Relaxed crystal structures

Ca3SeF4 (R-3m), relaxed in r2SCAN:
{"group": "R-3m", "cell": {"a": 3.944, "c": 29.36}, "sites": [["Ca", "3a", 0, 0, 0], ["Ca", "6c", 0, 0, 0.2278], ["F", "6c", 0, 0, 0.0789], ["F", "6c", 0, 0, 0.3076], ["Se", "3b", 0, 0, 0.5]]}

B4N4Se3 (P2), relaxed in r2SCAN:
{"group": "P2", "cell": {"a": 4.994, "b": 4.33, "c": 8.667, "beta": 100.49}, "sites": [["B", "1a", 0, 0, 0], ["B", "1c", 0.5, 0.0004, 0], ["B", "2e", 0.2503, 0.5006, 0.0001], ["N", "1a", 0, 0.3336, 0], ["N", "1c", 0.5, 0.3336, 0], ["N", "2e", 0.25, 0.8337, 0.0001], ["Se", "1b", 0, 0.6132, 0.5], ["Se", "2e", 0.3066, 0.2858, 0.3995]]}

B2N2Se (P1), relaxed in r2SCAN:
{"group": "P1", "cell": {"a": 4.994, "b": 6.615, "c": 8.685, "alpha": 103.22, "beta": 91.49, "gamma": 100.88}, "sites": [["B", "1a", 0, 0, 0], ["B", "1a", 0.5001, 0.0001, -0.0001], ["B", "1a", 0.3336, 0.3337, 0.0008], ["B", "1a", 0.8334, 0.3335, 0.0003], ["B", "1a", 0.6668, 0.6672, 0.0012], ["B", "1a", 0.167, 0.6672, 0.0012], ["N", "1a", 0.0555, 0.2222, -0.0002], ["N", "1a", 0.5555, 0.222, -0.001], ["N", "1a", 0.3892, 0.5562, 0.0021], ["N", "1a", 0.8891, 0.5559, 0.0007], ["N", "1a", 0.7224, 0.8892, 0.0009], ["N", "1a", 0.2224, 0.8892, 0.0008], ["Se", "1a", 0.0117, 0.5588, 0.484], ["Se", "1a", 0.2768, 0.2998, 0.4049], ["Se", "1a", 0.6412, 0.3905, 0.6006]]}

B6Se (R-3m), relaxed in r2SCAN:
{"group": "R-3m", "cell": {"a": 6.102, "c": 12.376}, "sites": [["B", "18h", 0.102, 0.898, 0.8811], ["B", "18h", 0.1497, 0.8503, 0.0263], ["Se", "6c", 0, 0, 0.3805]]}

B2N2Se (P21), relaxed in r2SCAN:
{"group": "P2_1", "cell": {"a": 4.999, "b": 4.332, "c": 19.383, "beta": 91.2}, "sites": [["N", "2a", 0.125, 0, 0], ["N", "2a", 0.625, 0, 0], ["B", "2a", 0.125, 0.3333, 0], ["B", "2a", 0.625, 0.3333, 0], ["B", "2a", 0.1394, -0.0003, 0.1777], ["B", "2a", 0.6395, -0.0002, 0.1776], ["B", "2a", 0.3896, 0.4999, 0.1778], ["B", "2a", 0.8893, 0.4999, 0.1777], ["N", "2a", 0.1394, 0.3331, 0.1779], ["N", "2a", 0.6394, 0.3331, 0.1775], ["N", "2a", 0.3894, 0.8332, 0.1778], ["N", "2a", 0.8894, 0.8331, 0.1777], ["Se", "2a", 1.0014, 0.6102, 0.3956], ["Se", "2a", 0.3378, 0.2813, 0.3535], ["Se", "2a", 0.6708, 0.2778, 0.442]]}

B2N2Se (P2), relaxed in r2SCAN:
{"group": "P2", "cell": {"a": 4.995, "b": 12.994, "c": 8.625, "beta": 100.39}, "sites": [["B", "1a", 0, 0, 0], ["B", "1a", 0, 0.3332, 0], ["B", "1a", 0, 0.6668, 0], ["B", "1c", 0.5, 0.0001, 0], ["B", "1c", 0.5, 0.3333, 0], ["B", "1c", 0.5, 0.6668, 0], ["B", "2e", 0.2503, 0.1667, 0.0003], ["B", "2e", 0.2503, 0.5002, 0], ["B", "2e", 0.25, 0.8334, 0], ["N", "1a", 0, 0.1111, 0], ["N", "1a", 0, 0.4445, 0], ["N", "1a", 0, 0.7778, 0], ["N", "1c", 0.5, 0.1111, 0], ["N", "1c", 0.5, 0.4445, 0], ["N", "1c", 0.5, 0.7778, 0], ["N", "2e", 0.2501, 0.2778, 0.0003], ["N", "2e", 0.25, 0.6112, 0], ["N", "2e", 0.25, 0.9445, -0.0001], ["Se", "1b", 0, 0.1995, 0.5], ["Se", "1b", 0, 0.5377, 0.5], ["Se", "2e", 0.3048, 0.0892, 0.4013], ["Se", "2e", 0.3056, 0.4303, 0.3993]]}

MgB3N3Se (P-3), relaxed in r2SCAN:
{"group": "P-3", "cell": {"a": 4.332, "c": 14.054}, "sites": [["B", "6g", 0.3334, 0.0001, 0.1226], ["N", "6g", 0.6666, -0.0001, 0.1226], ["Mg", "2d", "1/3", "2/3", 0.4228], ["Se", "2d", "1/3", "2/3", 0.6141]]}

MgB3N3Se (P-3), relaxed in r2SCAN:
{"group": "P-3", "cell": {"a": 4.335, "c": 27.094}, "sites": [["B", "6g", 0.3333, 0, 0.0635], ["N", "6g", 0.6667, 0, 0.0635], ["B", "6g", 0.6666, -0.0001, 0.1907], ["N", "6g", 0.3334, 0.0001, 0.1907], ["Mg", "2d", "1/3", "2/3", 0.4281], ["Se", "2d", "1/3", "2/3", 0.5559], ["Mg", "2d", "1/3", "2/3", 0.6549], ["Se", "2d", "1/3", "2/3", 0.3275]]}

MgB3N3Se (P-1), relaxed in r2SCAN:
{"group": "P-1", "cell": {"a": 4.332, "b": 4.332, "c": 14.056, "alpha": 92.93, "beta": 84.17, "gamma": 120}, "sites": [["B", "2i", 0.2922, 0.0001, 0.1233], ["B", "2i", -0.0411, 0.333, 0.1233], ["B", "2i", 0.6251, 0.6663, 0.1232], ["N", "2i", 0.6252, -0.0002, 0.1237], ["N", "2i", -0.0417, 0.6665, 0.1244], ["N", "2i", 0.2925, 0.3331, 0.1217], ["Se", "2i", 0.2043, 0.3332, 0.3855], ["Mg", "2i", 0.859, 0.6666, 0.4221]]}
